Relaxed surfaces of InAlAs2 (R3m)

Miller indices refer to the conventional cell with roughly a = 4.1 Å, c = 20.4 Å. A slab's termination, or an adsorbate's site, needn't be the most stable one. Unless it was free, the lattice is the bulk crystal's, which may come from another functional.

A (11-20) slab with H added as an adsorbate (Al4As8HIn4, net moment 0.8 μB), relaxed in RPBE with the first 8 atoms held:
17
Lattice="7.3552 0 0 2.4517 6.9427 0 0 0 20.7098" pbc="T T F"
As 4.946 5.88 5.5
As 7.332 2.689 5.828
In 0.244 0.076 6.361
Al 5.133 3.627 6.508
In 6.025 6.806 7.808
Al 8.427 3.33 7.985
As 3.532 2.577 8.091
As 8.49 5.83 8.144
As 7.211 2.572 10.12
As 4.918 5.864 10.138
Al 4.725 3.36 10.233
In 2.433 6.807 10.288
Al 1.52 3.525 11.681
As 8.328 5.827 12.367
In 3.327 0.093 12.481
As 3.697 2.821 12.458
H 9.316 6.072 13.511
